Relaxed structures: In0.6875Al0.3125As/In0.9375Ga0.0625As0.25P0.75 on InP(001)

Each layer is strained to the substrate's lattice, and an alloy is one quasirandom cell.

A superlattice of the two layers (Al6As29GaIn41P19), relaxed in r2SCAN:
96
Lattice="8.3226 0 0 0 8.3226 0 0 0 35.8518" pbc="T T T"
Al 4.158 0.007 0.707
In 4.167 4.156 0.716
In 8.316 4.159 0.715
In 0.003 0.003 0.753
As 2.203 0.006 2.201
As 6.119 0.014 2.188
As 6.241 4.147 2.262
As 2.081 4.155 2.259
In 2.122 2.074 3.812
In 6.201 2.069 3.812
In 2.125 6.249 3.794
In 6.202 6.253 3.765
As 8.322 2.071 5.328
As 8.308 6.254 5.283
As 4.162 2.182 5.449
As 4.183 6.14 5.405
Al 4.18 4.181 6.877
In 8.296 4.182 6.874
In 4.184 8.305 6.865
In 8.295 8.305 6.87
As 2.188 4.265 8.311
As 6.127 4.163 8.404
As 2.08 8.221 8.378
As 6.237 0.001 8.472
In 2.118 2.089 9.781
Al 6.203 2.085 9.786
Al 2.116 6.237 9.779
Al 6.207 6.239 9.783
As 0.002 6.222 11.06
As 8.222 2.098 11.155
As 4.162 6.338 11.191
As 4.263 1.983 11.284
In 4.176 4.184 12.701
In 8.307 4.188 12.693
Al 4.181 8.3 12.703
In 8.305 8.296 12.668
As 2.172 8.318 14.129
As 2.077 4.161 14.234
As 6.151 8.299 14.173
As 6.246 4.177 14.262
In 2.09 2.052 15.759
In 6.236 2.062 15.765
In 2.096 6.265 15.763
In 6.231 6.255 15.798
As 0.002 2.082 17.326
As 4.162 2.09 17.337
As 0.01 6.237 17.336
As 4.155 6.23 17.357
In 4.196 0.004 18.881
In 8.288 -0.001 18.884
In 0.011 4.159 18.935
In 4.155 4.156 18.937
As 2.082 0.004 20.396
P 6.241 0.003 20.373
P 2.094 4.157 20.436
P 6.234 4.158 20.403
In 2.104 2.098 21.937
In 6.225 2.062 21.86
In 2.102 6.225 21.926
In 6.228 6.26 21.852
P 8.3 2.084 23.326
P 8.3 6.238 23.32
P 4.192 1.984 23.41
P 4.192 6.34 23.39
In 4.209 4.172 24.761
In 8.271 4.162 24.777
Ga 4.216 8.314 24.756
In 8.279 8.321 24.775
As 2.19 8.311 26.174
P 6.135 8.312 26.181
As 2.085 4.173 26.262
P 6.233 4.172 26.267
In 6.181 2.068 27.673
In 6.218 6.255 27.713
In 2.142 2.058 27.762
In 2.097 6.265 27.802
P 4.191 2.093 29.247
As 8.296 2.082 29.211
P 4.186 6.231 29.243
P 8.293 6.239 29.211
In 4.174 4.165 30.73
In 4.213 8.321 30.678
In 8.266 8.28 30.707
In 8.311 4.203 30.759
P 2.098 4.171 32.215
P 6.225 4.169 32.239
As 2.087 8.316 32.175
P 6.231 8.315 32.206
In 2.098 2.1 33.701
In 6.226 2.062 33.679
In 2.108 6.225 33.717
In 6.215 6.261 33.694
P 8.319 2.075 35.123
P 8.318 6.248 35.131
P 4.165 1.982 35.198
P 4.167 6.342 35.224
